Relaxed crystal structures

KAgCrO4 (P63), relaxed in r2SCAN+rVV10:
{"group": "P6_3", "cell": {"a": 5.516, "c": 8.79}, "sites": [["K", "2a", 0, 0, 0], ["Ag", "2b", "1/3", "2/3", 0.2492], ["Cr", "2b", "1/3", "2/3", 0.8005], ["O", "2b", "1/3", "2/3", 0.9858], ["O", "6c", 0.0847, 0.727, 0.7398]]}

KAgO (Cmme), relaxed in r2SCAN+rVV10:
{"group": "Cmme", "cell": {"a": 7.04, "b": 5.98, "c": 5.535}, "sites": [["K", "4a", 0.25, 0, 0], ["Ag", "4d", 0, 0, 0.5], ["O", "4g", 0, 0.25, 0.2417]]}

KAgO (Ibam), relaxed in r2SCAN+rVV10:
{"group": "Ibam", "cell": {"a": 7.114, "b": 10.955, "c": 5.987}, "sites": [["K", "8g", 0, 0.2327, 0.25], ["Ag", "8f", 0.2851, 0, 0.25], ["O", "8j", 0.2266, 0.3695, 0]]}

KAgO2 (Cmcm), relaxed in r2SCAN+rVV10:
{"group": "Cmcm", "cell": {"a": 3.977, "b": 12.163, "c": 5.907}, "sites": [["K", "4c", 0, 0.2884, 0.25], ["Ag", "4c", 0, 0.003, 0.25], ["O", "8f", 0, 0.1106, -0.0061]]}

K3AgO (Pm-3m), relaxed in r2SCAN+rVV10:
{"group": "Pm-3m", "cell": {"a": 5.249}, "sites": [["K", "3c", 0, 0.5, 0.5], ["Ag", "1a", 0, 0, 0], ["O", "1b", 0.5, 0.5, 0.5]]}

K2O (Pnma), relaxed in r2SCAN+rVV10:
{"group": "Pnma", "cell": {"a": 6.758, "b": 4.251, "c": 8.037}, "sites": [["O", "4c", 0.247, 0.25, 0.0998], ["K", "4c", 0.1437, 0.25, 0.4179], ["K", "4c", 0.0123, 0.25, 0.835]]}

K2O (P-3m1), relaxed in r2SCAN+rVV10:
{"group": "P-3m1", "cell": {"a": 4.084, "c": 4.948}, "sites": [["O", "1a", 0, 0, 0], ["K", "2d", "1/3", "2/3", 0.2277]]}

K2O (P-62m), relaxed in r2SCAN+rVV10:
{"group": "P-62m", "cell": {"a": 6.908, "c": 4.143}, "sites": [["K", "3f", 0.261, 0, 0], ["K", "3g", 0.5904, 0, 0.5], ["O", "2c", "1/3", "2/3", 0], ["O", "1b", 0, 0, 0.5]]}
